Relaxed structures: amorphous SiO2/HfO2 with an oxide layer of 75% Nb and 25% Ce

Each slab has the added oxide between SiO2 below and HfO2 above. Learned potentials melted, quenched and relaxed it. DFT then relaxed only its middle, for up to 12 steps.

A slab (Ce2Hf24Nb6O115Si24), relaxed in r2SCAN:
171
Lattice="10.5 0 0 0 10.5 0 0 0 30" pbc="T T F"
O 0.204 5.249 5.246
O 2.096 7.242 5.379
O 9.776 2.42 5.501
O 7.091 1.838 5.647
O 10 7.893 5.602
O 7.37 8.236 5.584
O 4.869 7.239 5.715
O 8.949 10.359 5.71
Si 0.604 6.722 5.867
Si 8.625 1.405 6.133
Si 10.411 3.842 6.083
Si 3.409 7.758 6.224
Si 8.78 8.806 6.183
O 3.461 9.398 6.249
O 4.255 3.054 6.251
Si 6.324 7.329 6.437
Si 5.748 2.313 6.534
O 7.015 5.874 6.626
O 1.421 3.504 6.666
O 9.135 4.276 6.996
O 5.224 0.851 7.055
O 2.651 1.291 7.242
Si 2.862 2.906 7.173
Si 3.783 0.12 7.28
O 6.499 3.457 7.406
Si 7.624 4.631 7.45
O 0.657 6.54 7.484
O 3.221 7.095 7.702
O 8.755 1.414 7.776
O 8.639 8.682 7.832
O 6.136 8.044 7.901
Si 1.826 6.92 8.525
O 3.176 3.6 8.631
O 3.758 9.966 8.741
Si 7.291 8.768 8.791
O 7.843 4.937 9.014
O 7.026 10.352 9.039
Si 8.189 1.044 9.244
O 1.702 8.303 9.316
O 1.728 5.643 9.5
O 7.43 2.338 9.832
Si 2.736 9.417 9.887
Si 2.542 4.33 9.958
O 7.706 7.937 10.1
O 9.492 0.747 10.201
Si 7.539 3.903 10.234
O 1.665 10.49 10.526
O 1.64 3.349 10.915
O 3.789 8.759 10.926
O 10.091 8.894 10.929
O 6.178 4.293 11.015
O 3.603 4.983 10.994
Si 0.109 10.414 11.067
O 8.727 4.17 11.253
Si 8.718 8.178 11.342
O 5.669 6.795 11.72
O 9.251 6.803 12.011
Si 4.506 7.902 12.084
Si 5.992 5.276 12.276
O 7.877 9.135 12.33
Si 1.387 3.394 12.544
Si 3.395 5.416 12.561
O 0.113 0.283 12.67
O 3.31 7.023 12.757
Nb 9.146 5.139 12.868
O 10.364 3.67 12.951
O 5.246 8.945 13.055
O 2.098 4.727 13.156
O 4.754 4.862 13.239
O 1.889 2.091 13.333
O 7.269 5.192 13.267
Si 6.795 9.114 13.524
O 6.801 0.124 14.129
Nb 0.746 0.882 14.405
O 7.238 7.972 14.55
O 9.389 5.581 14.693
O 10.428 2.427 15.215
Si 6.418 0.729 15.544
O 10.105 10.321 15.483
O 2.232 0.577 15.612
O 6.571 2.315 15.58
Ce 7.97 6.562 15.955
O 5.02 0.225 16.263
O 5.874 5.335 16.416
O 7.316 10.486 16.719
O 3.088 6.374 16.75
O 5.82 8.015 16.834
O 9.186 8.009 16.813
Nb 10.195 3.087 16.939
O 0.326 4.886 17.001
O 8.39 4.037 17.235
Ce 6.059 3.47 17.28
Hf 9.326 9.911 17.285
Nb 2.941 0.958 17.356
O 4.088 2.329 17.456
O 9.369 1.524 17.697
O 1.348 2.134 17.66
Hf 4.761 6.478 17.72
Nb 5.759 9.59 17.774
O 3.646 9.633 17.934
Hf 1.638 6.011 17.985
O 7.687 6.246 18.412
O 0.509 10.083 18.484
O 5.025 4.763 18.839
O 7.541 9.352 18.829
O 2.2 4.468 18.97
O 0.645 7.476 19.006
O 10.105 3.505 19.201
Nb 8.584 4.631 19.175
O 3.123 7.183 19.275
O 5.525 7.735 19.278
O 5.618 0.359 19.403
Hf 2.131 9.057 19.449
O 2.548 0.703 19.496
Hf 0.367 1.484 19.529
O 7.153 3.61 19.656
Hf 7.421 7.453 20.113
O 9.147 0.951 20.307
O 8.916 5.952 20.539
Hf 7.471 0.093 20.607
O 3.834 2.728 20.742
Hf 5.376 4.042 20.778
Hf 2.169 4.079 20.838
O 8.851 8.642 20.804
Hf 4.309 0.736 20.893
Hf 4.409 7.316 20.95
Hf 10.426 7.385 20.911
O 3.68 9.254 20.891
O 1.172 2.322 21.207
O 3.792 5.356 21.18
O 6.254 5.98 21.216
O 1.143 8.961 21.228
O 6.219 1.83 21.334
O 1.071 5.701 21.367
O 6.366 8.988 21.366
O 4.995 0.389 22.979
O 10.246 0.39 22.977
O 4.995 3.889 22.98
O 10.246 3.888 22.975
O 4.995 7.388 22.976
O 10.245 7.395 22.977
O 2.274 0.394 23.172
O 7.524 0.387 23.177
O 2.274 3.892 23.174
O 7.522 3.886 23.174
O 2.273 7.394 23.169
O 7.523 7.39 23.175
Hf 1.16 2.143 23.46
Hf 6.408 2.136 23.463
Hf 1.159 5.644 23.457
Hf 6.409 5.638 23.462
Hf 1.156 9.144 23.458
Hf 6.409 9.139 23.463
Hf 3.743 0.39 24.563
Hf 8.996 0.388 24.565
Hf 3.745 3.891 24.565
Hf 8.996 3.888 24.561
Hf 3.743 7.392 24.56
Hf 8.996 7.391 24.563
O 5.04 2.139 24.937
O 10.291 2.142 24.933
O 5.042 5.643 24.936
O 10.292 5.643 24.93
O 5.034 9.139 24.931
O 10.287 9.144 24.933
O 2.598 2.143 24.989
O 7.849 2.139 24.99
O 2.599 5.644 24.984
O 7.851 5.638 24.985
O 2.592 9.143 24.988
O 7.844 9.139 24.996

A slab (Ce2Hf24Nb6O115Si24), relaxed in r2SCAN:
171
Lattice="10.5 0 0 0 10.5 0 0 0 30" pbc="T T F"
O 7.592 0.254 5.461
O 5.003 0.852 5.451
O 8.409 8.034 5.466
O 2.281 0.068 5.737
O 10.147 10.115 5.687
O 7.334 5.437 5.838
O 4.732 4.597 5.901
O 6.743 2.852 6.006
Si 8.635 9.6 5.988
Si 6.46 1.243 6.121
Si 3.574 0.929 6.249
O 3.147 2.494 6.204
O 2.041 4.934 6.174
O 9.927 5.965 6.271
Si 8.407 6.592 6.296
Si 6.264 4.363 6.456
Si 3.355 4.049 6.589
Si 0.918 10.482 6.635
Si 0.693 5.272 7.042
O 0.814 1.424 7.358
O 8.428 9.501 7.597
O 3.861 0.274 7.725
O 6.341 0.931 7.713
O 0.218 3.897 7.707
O 7.872 6.981 7.789
O 0.94 9.397 7.839
O 5.873 8.886 7.904
O 6.105 4.55 8.088
O 3.555 4.084 8.215
O 1.153 6.205 8.27
Si 7.405 8.448 8.293
Si 0.314 2.493 8.448
Si 5.293 10.36 8.366
O 9.287 2.164 8.841
Si 4.897 4.13 9.128
Si 0.428 9.389 9.393
O 10.286 7.93 9.614
O 5.287 2.666 9.676
O 1.282 2.497 9.752
Si 0.715 6.611 9.75
O 7.391 8.498 9.934
O 9.771 10.4 9.886
O 5.29 0.112 9.961
Si 9.052 1.318 10.207
O 4.985 5.118 10.375
O 1.711 9.506 10.377
O 2.088 6.917 10.541
O 7.503 1.315 10.599
Si 5.883 1.488 10.6
O 10.261 5.618 10.586
O 7.757 5.199 10.801
Si 0.988 2.379 11.348
Si 2.318 8.32 11.336
Si 6.237 5.324 11.383
O 9.916 1.946 11.453
Si 7.128 8.095 11.486
O 3.885 8.598 11.54
Si 9.017 5.849 11.597
O 6.099 6.874 11.74
O 8.604 7.457 11.986
O 2.023 1.339 12.068
O 5.398 1.817 12.1
O 1.275 3.754 12.138
O 6.324 9.214 12.384
O 6.254 4.287 12.611
O 1.519 8.215 12.737
O 3.799 3.864 12.812
Si 4.752 8.896 12.889
O 9.383 5.223 13.025
Si 5.227 3.122 13.072
Si 2.298 3.963 13.382
O 3.948 10.215 13.549
Nb 2.368 0.709 13.837
O 0.698 0.022 14.011
O 4.601 7.734 13.964
Ce 10.375 8.078 14.163
O 1.887 5.206 14.276
O 2.26 2.63 14.412
O 10.094 2.644 14.512
O 5.401 2.636 14.567
O 8.983 9.574 14.609
Nb 9.604 4.584 14.874
Nb 9.452 0.895 15.085
O 8.015 4.299 15.413
O 9.945 6.46 15.38
Ce 3.407 6.679 15.434
O 7.743 1.379 15.506
O 1.61 8.434 15.78
O 2.418 0.734 15.902
Nb 6.178 2.222 16.337
O 4.721 5.779 16.39
Nb 1.653 2.873 16.492
O 10.243 0.886 16.706
O 0.164 4.082 16.712
O 3.986 8.488 16.825
O 4.865 1.076 16.852
O 2.935 3.975 16.898
Nb 2.503 9.611 16.935
O 5.948 3.858 17.042
O 1.526 2.118 18.201
O 6.86 1.863 18.273
O 1.065 9.523 18.316
Hf 4.8 4.747 18.394
O 0.801 6.336 18.566
O 8.8 6.304 18.63
O 3.478 6.386 18.599
O 6.033 6.406 18.584
O 9.301 2.743 18.738
O 6.086 9.657 18.659
O 9.006 9.683 18.696
O 3.498 9.951 18.68
Hf 10.059 4.668 18.776
Hf 10.17 0.914 18.859
O 4.113 2.783 18.911
Hf 4.907 8.015 18.945
Hf 5.064 0.946 18.966
Hf 10.103 7.942 19.039
O 6.385 4.305 19.849
Hf 7.617 2.658 20.047
O 1.126 4.295 19.98
Hf 2.504 2.723 20.119
Hf 2.212 6.191 20.111
Hf 7.39 6.166 20.115
Hf 2.208 9.747 20.243
Hf 7.491 9.718 20.161
O 1.078 0.934 20.306
O 1.051 8.026 20.44
O 6.373 0.994 20.536
O 8.864 4.537 20.548
O 6.349 7.967 20.462
O 3.629 0.942 20.631
O 8.905 0.937 20.551
O 3.561 4.582 20.564
O 3.616 8.041 20.564
O 8.864 7.955 20.621
O 2.479 2.732 22.251
O 7.728 2.735 22.262
O 2.476 6.236 22.255
O 7.724 6.238 22.268
O 2.475 9.727 22.251
O 7.722 9.731 22.264
O 5.007 6.231 22.449
O 5.008 2.731 22.452
O 10.255 2.733 22.456
O 10.253 6.233 22.456
O 5.004 9.729 22.457
O 10.251 9.729 22.46
Hf 3.894 0.98 22.734
Hf 9.143 0.981 22.745
Hf 3.893 4.481 22.733
Hf 9.14 4.482 22.748
Hf 3.89 7.979 22.736
Hf 9.137 7.981 22.75
Hf 1.233 2.729 23.839
Hf 6.478 2.73 23.846
Hf 1.227 6.23 23.841
Hf 6.472 6.23 23.849
Hf 1.231 9.727 23.841
Hf 6.476 9.729 23.849
O 2.526 0.977 24.205
O 7.773 0.983 24.217
O 2.526 4.476 24.208
O 7.772 4.478 24.223
O 2.526 7.983 24.215
O 7.772 7.985 24.228
O 0.086 0.981 24.268
O 5.331 0.982 24.268
O 0.085 4.483 24.27
O 5.329 4.483 24.265
O 0.084 7.978 24.272
O 5.329 7.977 24.268

A slab (Ce2Hf24Nb6O115Si24), relaxed in r2SCAN:
171
Lattice="10.5 0 0 0 10.5 0 0 0 30" pbc="T T F"
O 1.678 7.81 5.314
O 2.26 10.498 5.547
O 1.025 2.388 5.756
O 1.518 5.007 5.812
O 9.948 6.637 5.779
O 4.038 8.484 5.966
O 7.526 5.428 6.085
Si 1.042 6.544 6.096
Si 2.509 8.99 6.072
Si 2.102 1.363 6.422
O 3.497 2.172 6.412
O 5.216 6.1 6.447
O 5.747 3.474 6.487
Si 0.705 3.779 6.531
O 9.637 4.157 6.505
O 5.687 0.768 6.572
Si 9.001 5.64 6.634
Si 6.244 4.941 6.933
Si 4.978 2.168 7.026
Si 4.938 7.596 6.974
O 6.199 8.6 7.247
O 2.074 9.091 7.625
O 1.365 6.654 7.695
Si 6.011 10.142 7.713
O 1.629 1.094 7.97
O 0.963 3.523 8.134
O 8.922 6.267 8.125
O 4.189 7.248 8.343
O 7.383 0.137 8.381
O 9.574 1.588 8.43
O 6.573 4.87 8.54
Si 1.471 7.997 8.62
O 4.911 2.234 8.669
O 4.709 10.22 8.739
Si 0.591 2.062 8.774
O 10.448 8.305 9.047
Si 8.236 1.189 9.249
O 7.433 2.584 9.239
Si 9.276 7.237 9.368
Si 4.776 0.996 9.799
Si 6.739 3.892 9.813
Si 3.75 7.056 9.867
O 2.314 7.794 9.97
O 8.038 8.061 10.042
O 3.619 5.475 10.094
O 1.072 1.937 10.298
O 9.785 6.244 10.545
O 8.634 0.716 10.739
O 6.133 0.861 10.663
O 5.388 3.704 10.71
O 7.842 4.456 10.871
O 4.738 7.668 10.995
O 3.74 1.059 11.084
O 10.487 3.948 11.273
Si 4.07 4.482 11.297
Si 9.296 4.99 11.387
Si 1.211 2.946 11.548
O 2.657 3.715 11.605
Si 7.325 0.639 11.727
Si 7.926 8.201 11.668
O 6.953 6.999 12.181
O 7.293 9.589 12.205
Si 5.332 6.958 12.337
O 9.394 8.135 12.294
O 4.681 5.473 12.468
Si 4.104 1.227 12.709
O 7.433 1.911 12.73
O 0.954 2.18 12.935
O 8.909 5.085 12.967
O 1.052 9.511 13.046
O 4.475 2.748 13.13
O 5.321 0.249 13.2
O 1.106 6.81 13.216
Si 0.172 8.151 13.247
Nb 7.874 3.584 13.574
O 5.001 7.81 13.664
O 2.962 0.875 13.821
Nb 0.868 0.586 14.146
O 9.61 0.292 14.293
Nb 5.479 9.399 14.56
O 9.138 2.984 14.665
O 6.699 4.227 14.81
O 10.235 7.966 14.818
Ce 3.185 3.096 14.911
O 2.533 5.089 14.961
Nb 1.451 6.63 15.143
O 7.138 9.235 15.143
O 2.783 7.858 15.189
O 1.047 2.36 15.652
O 1.186 10.187 15.876
O 4.434 9.738 16.043
O 0.141 5.096 16.097
Ce 9.242 9.536 16.232
O 4.7 2.898 16.321
Nb 10.07 3.419 16.387
O 8.442 0.946 16.664
Hf 6.241 4.072 16.821
O 5.022 5.781 16.919
Hf 2.665 9.137 16.861
O 1.165 7.511 16.997
O 8.219 3.526 17.053
O 8.604 7.985 17.545
O 2.865 0.196 18.219
O 10.427 2.895 18.251
O 3.432 7.839 18.333
O 6.455 0.203 18.534
O 10.015 0.23 18.535
Hf 8.079 1.511 18.497
O 6.227 2.7 18.464
O 6.684 5.263 18.592
Nb 4.666 6.453 18.607
O 2.977 2.597 18.734
O 2.928 5.352 18.667
O 9.919 5.707 18.783
Hf 1.254 6.617 18.812
Hf 1.284 1.418 18.984
Hf 4.627 1.372 18.986
Hf 8.087 6.793 19.013
O 6.061 7.74 19.198
O 0.768 8.198 19.742
O 8.323 2.993 20.005
Hf 2.957 4.011 20.219
Hf 6.52 4.005 20.221
Hf 10.004 4.17 20.172
Hf 6.559 9.517 20.169
Hf 9.986 9.571 20.213
O 8.324 8.286 20.305
O 1.162 2.962 20.419
O 4.781 5.492 20.432
O 8.167 0.33 20.504
O 4.756 2.893 20.454
O 4.878 0.181 20.563
O 1.052 0.361 20.632
O 1.258 5.476 20.623
O 8.185 5.448 20.69
O 2.976 4.346 22.293
O 6.478 4.346 22.295
O 9.978 4.348 22.297
O 2.978 9.596 22.282
O 6.475 9.598 22.283
O 9.978 9.601 22.281
O 2.977 1.622 22.477
O 6.477 1.623 22.48
O 9.977 1.627 22.478
O 2.978 6.87 22.488
O 6.478 6.87 22.486
O 9.978 6.873 22.477
Hf 1.226 0.508 22.764
Hf 4.726 0.506 22.763
Hf 8.227 0.509 22.763
Hf 1.226 5.755 22.777
Hf 4.727 5.756 22.778
Hf 8.228 5.755 22.779
Hf 2.977 3.088 23.873
Hf 6.477 3.088 23.875
Hf 9.978 3.089 23.876
Hf 2.978 8.344 23.869
Hf 6.478 8.345 23.869
Hf 9.978 8.343 23.863
O 1.228 4.382 24.249
O 4.726 4.381 24.247
O 1.226 9.634 24.235
O 4.725 9.635 24.236
O 8.224 9.634 24.232
O 1.227 1.939 24.295
O 4.726 1.939 24.293
O 8.227 1.939 24.297
O 8.226 4.381 24.251
O 1.223 7.194 24.299
O 4.728 7.195 24.302
O 8.231 7.195 24.299

A slab (Ce2Hf24Nb6O115Si24), relaxed in r2SCAN:
171
Lattice="10.5 0 0 0 10.5 0 0 0 30" pbc="T T F"
O 5.72 2.302 5.429
O 0.426 2.668 5.364
O 3.056 2.138 5.487
O 8.345 2.953 5.517
O 6.562 4.777 5.995
Si 6.883 3.196 6.125
Si 9.728 3.36 6.225
Si 4.426 1.811 6.278
Si 1.737 2.535 6.32
O 4.343 6.039 6.319
O 10.031 4.957 6.35
O 3.531 8.483 6.398
O 1.696 6.511 6.498
O 4.562 0.267 6.654
Si 3.181 6.99 6.9
Si 5.746 5.693 7.044
O 1.871 3.975 7.089
Si 0.891 5.282 7.19
O 1.403 1.349 7.396
O 6.633 6.939 7.532
Si 4.098 9.515 7.521
O 4.299 2.592 7.701
O 6.863 2.815 7.719
O 9.836 2.84 7.779
O 9.449 0.381 8.254
Si 0.095 1.511 8.352
O 5.412 4.876 8.405
O 5.341 8.984 8.41
Si 5.512 3.273 8.52
O 3.284 7.019 8.534
O 7.892 8.933 8.582
O 0.522 5.616 8.729
Si 6.588 8.017 8.736
O 2.936 9.624 8.672
Si 8.487 10.209 9.371
Si 2.727 8.237 9.477
O 1.196 7.853 9.793
O 0.509 1.643 9.923
O 7.522 0.866 10.019
O 5.573 2.706 10.008
O 6.532 7.262 10.122
Si 0.91 6.279 10.163
O 9.255 9.517 10.603
Si 6.409 1.65 10.916
O 2.246 5.601 10.873
O 3.494 8.253 10.893
O 2.712 0.631 10.963
O 4.852 5.499 11.157
O 5.364 0.463 11.333
Si 1.223 1.198 11.297
Si 6.277 6.269 11.345
O 10.331 6.291 11.361
O 7.358 5.071 11.453
Si 3.464 5.518 11.943
Si 3.921 0.408 12.02
O 0.481 0.047 12.158
O 6.895 2.549 12.188
Si 9.597 9.693 12.156
O 1.384 2.484 12.299
Si 3.021 8.171 12.456
O 6.363 7.272 12.629
O 1.465 7.93 12.708
Si 7.282 4.06 12.754
Si 0.11 6.998 12.832
O 8.497 0.104 12.909
O 9.556 8.261 12.932
O 3.772 1.677 13.031
O 3.249 4.257 12.958
O 3.632 6.767 13.005
O 3.578 9.61 12.972
Si 2.611 2.801 13.293
O 8.765 3.99 13.392
O 6.236 4.848 13.783
O 5.767 0.313 14.05
O 0.134 5.908 14.005
Nb 6.705 6.89 14.482
Nb 7.452 10.431 14.485
O 2.504 2.693 14.889
O 8.282 6.233 14.967
O 7.247 8.658 15.037
Nb 9.415 4.613 15.131
O 5.261 2.643 15.379
Ce 4.095 0.807 15.461
Ce 4.261 4.59 15.559
O 0.083 3.098 15.7
O 3.806 9.124 15.713
O 7.977 1.045 15.803
O 7.961 3.661 15.758
O 5.419 6.678 15.805
O 2.955 6.304 16.106
Hf 6.837 2.535 16.887
Nb 3.874 7.733 16.907
O 2.336 0.96 16.979
Nb 1.294 2.608 16.988
O 9.534 5.275 17.036
O 5.537 0.798 17.078
O 2.615 3.903 17.165
O 5.602 4.249 17.185
O 2.696 8.442 18.227
O 5.202 8.442 18.258
O 0.325 1.219 18.422
O 7.648 1.199 18.53
O 4.05 6.162 18.546
O 0.612 3.657 18.553
O 7.633 3.719 18.579
O 7.525 6.219 18.746
O 7.699 9.132 18.746
O 0.316 9.141 18.786
Hf 2.028 10.349 18.839
Hf 5.957 10.326 18.842
Nb 9.239 5.288 18.875
O 0.582 6.128 18.884
Hf 2.355 5.021 19.096
Hf 5.769 5.045 19.091
O 3.979 0.313 19.176
Hf 9.243 10.39 19.151
O 4.071 3.633 19.274
Hf 4.064 7.848 20.078
Hf 0.639 7.708 20.237
Hf 7.463 7.748 20.233
O 2.07 1.329 20.334
O 5.908 1.358 20.348
Hf 0.453 2.535 20.273
Hf 7.58 2.532 20.256
O 9.277 6.703 20.339
Hf 4.003 2.052 20.392
O 2.435 6.613 20.448
O 5.699 6.636 20.449
O 9.321 3.988 20.539
O 9.283 1.363 20.57
O 2.018 3.925 20.743
O 6.111 3.96 20.747
O 2.268 9.161 20.656
O 5.788 9.168 20.676
O 9.24 9.18 20.765
O 0.536 2.765 22.362
O 4.038 2.765 22.359
O 7.546 2.763 22.362
O 0.535 8.016 22.351
O 4.037 8.017 22.352
O 7.541 8.012 22.354
O 0.535 0.043 22.546
O 4.04 0.043 22.548
O 7.539 0.04 22.543
O 0.534 5.29 22.554
O 4.035 5.289 22.555
O 7.538 5.289 22.554
Hf 2.283 4.176 22.845
Hf 5.786 4.177 22.846
Hf 9.286 4.172 22.849
Hf 2.286 9.429 22.832
Hf 5.788 9.426 22.835
Hf 9.287 9.423 22.832
Hf 0.536 1.508 23.941
Hf 4.039 1.512 23.941
Hf 7.539 1.505 23.941
Hf 0.535 6.764 23.938
Hf 4.034 6.765 23.938
Hf 7.537 6.762 23.941
O 2.288 2.803 24.316
O 5.786 2.803 24.316
O 9.287 2.8 24.324
O 2.283 8.056 24.304
O 5.783 8.057 24.31
O 9.287 8.055 24.31
O 2.287 0.361 24.36
O 5.791 0.361 24.364
O 9.285 0.356 24.362
O 2.283 5.615 24.369
O 5.786 5.617 24.368
O 9.284 5.613 24.371

A slab (Ce2Hf24Nb6O115Si24), relaxed in r2SCAN:
171
Lattice="10.5 0 0 0 10.5 0 0 0 30" pbc="T T F"
O 8.34 2.939 5.366
O 9.342 5.638 5.606
O 2.795 9.296 5.797
O 0.24 7.899 5.93
O 4.373 0.968 5.954
O 0.444 3.66 5.964
Si 9.357 4.074 6.052
O 2.63 5.498 6.071
O 7.881 7.636 6.327
O 5.598 9.187 6.377
O 5.832 3.13 6.495
Si 9.432 7.019 6.473
Si 4.148 9.952 6.502
O 2.979 3.093 6.571
Si 1.805 4.212 6.696
O 5.072 6.774 6.664
Si 1.552 8.604 6.669
Si 4.413 2.364 6.803
Si 7.42 2.819 6.775
Si 6.339 7.835 6.941
Si 3.541 6.37 7.119
O 8.438 3.956 7.45
O 2.469 7.542 7.534
O 0.802 9.751 7.533
O 7.462 1.465 7.708
O 9.897 6.681 8.014
O 3.784 10.035 8.094
O 1.189 4.68 8.153
O 4.423 2.023 8.391
O 3.766 5.393 8.394
O 6.7 7.83 8.518
Si 0.62 0.262 8.772
O 9.77 1.144 8.759
O 1.883 1.278 8.773
Si 3.447 0.871 8.956
Si 0.252 5.694 9.014
Si 8.202 1.289 9.162
O 7.674 5.574 9.262
Si 7.532 7.138 9.691
O 8.041 2.778 9.843
O 9.921 4.712 10.01
O 0.837 6.899 9.958
O 8.889 7.985 9.959
O 0.503 9.67 9.999
O 7.635 0.173 10.128
Si 8.342 4.337 10.127
Si 3.76 5.295 10.062
Si 10.435 8.201 10.368
O 3.68 0.501 10.525
O 2.828 4.013 10.516
O 5.257 4.881 10.598
O 3.312 6.597 10.896
O 6.705 7.08 11.089
O 7.679 4.643 11.599
Si 6.316 5.554 11.604
Si 7.395 0.251 11.743
O 5.841 0.435 11.979
Si 4.254 0.776 12.045
O 0.014 8.142 11.995
Si 2.811 3.494 12.077
O 3.931 2.349 12.302
O 8.094 9.402 12.305
O 8.184 1.483 12.411
O 1.304 2.964 12.46
Ce 2.245 6.727 12.868
O 3.042 4.769 13.043
Si 9.374 8.716 13.021
O 5.865 5.867 13.125
O 3.746 10.418 13.311
O 8.648 7.36 13.62
Si 0.621 3.327 13.896
Si 8.366 1.814 13.985
O 3.376 7.821 14.004
O 10.165 9.737 13.979
O 0.208 4.888 14.083
Nb 6.758 7.251 14.103
O 9.868 2.355 14.178
O 5.914 8.874 14.34
O 7.289 2.9 14.513
O 0.62 7.494 14.658
O 8.085 0.491 14.882
O 1.735 2.957 15.062
Nb 4.144 9.495 15.073
Ce 9.664 6.167 15.62
O 7.154 6.419 15.589
Nb 0.476 9.22 15.668
O 2.202 9.705 15.655
O 8.557 8.625 16.021
O 4.599 0.451 16.161
Nb 7.113 3.424 16.365
O 8.708 4.379 16.388
O 5.57 4.33 16.5
O 4.547 8.246 16.479
O 10.113 0.248 16.744
Nb 8.161 10.258 16.662
Nb 1.844 3.506 16.858
O 7.014 1.487 16.973
O 0.238 7.878 17.047
O 0.578 4.85 17.166
O 3.293 4.333 17.397
O 6.625 9.621 17.919
Hf 5.319 0.883 18.069
O 1.61 2.139 18.132
Hf 5.136 7.999 18.347
O 6.998 3.523 18.372
O 6.344 6.333 18.423
Hf 5.163 4.615 18.579
O 8.97 6.365 18.634
O 3.877 6.415 18.713
O 8.966 9.908 18.681
O 4.402 2.555 18.758
O 4.131 9.847 18.775
O 9.508 2.826 18.9
Hf 10.156 8.087 18.956
Hf 10.458 0.98 19.061
Hf 10.24 4.782 19.081
O 1.039 9.561 19.188
O 0.835 6.663 19.641
O 6.607 1.108 19.807
O 1.452 4.287 19.946
Hf 2.784 2.693 20.112
Hf 7.744 2.879 20.125
Hf 7.484 6.348 20.136
Hf 2.65 6.15 20.238
O 6.39 8.183 20.177
Hf 7.559 9.847 20.189
Hf 2.717 9.935 20.249
O 1.363 1.196 20.436
O 6.441 4.615 20.402
O 3.84 4.491 20.605
O 9.047 1.02 20.662
O 8.981 4.654 20.671
O 3.411 8.061 20.699
O 8.957 8.133 20.652
O 3.845 1.047 20.772
O 2.574 2.825 22.331
O 7.825 2.825 22.321
O 2.575 6.324 22.332
O 7.826 6.325 22.321
O 2.574 9.827 22.332
O 7.825 9.826 22.322
O 5.1 2.821 22.526
O 10.352 2.822 22.521
O 5.1 6.32 22.524
O 10.353 6.322 22.519
O 5.099 9.821 22.526
O 10.351 9.821 22.523
Hf 3.986 1.071 22.818
Hf 9.239 1.071 22.806
Hf 3.986 4.571 22.818
Hf 9.239 4.572 22.806
Hf 3.988 8.071 22.817
Hf 9.239 8.071 22.806
Hf 1.321 2.82 23.914
Hf 6.576 2.82 23.908
Hf 1.321 6.32 23.913
Hf 6.575 6.32 23.907
Hf 1.322 9.82 23.914
Hf 6.576 9.82 23.908
O 0.175 1.071 24.334
O 2.616 1.074 24.291
O 5.429 1.07 24.339
O 7.869 1.073 24.278
O 0.174 4.572 24.335
O 2.616 4.571 24.289
O 5.428 4.571 24.339
O 7.868 4.573 24.276
O 0.174 8.07 24.336
O 2.616 8.073 24.288
O 5.428 8.07 24.339
O 7.868 8.072 24.276
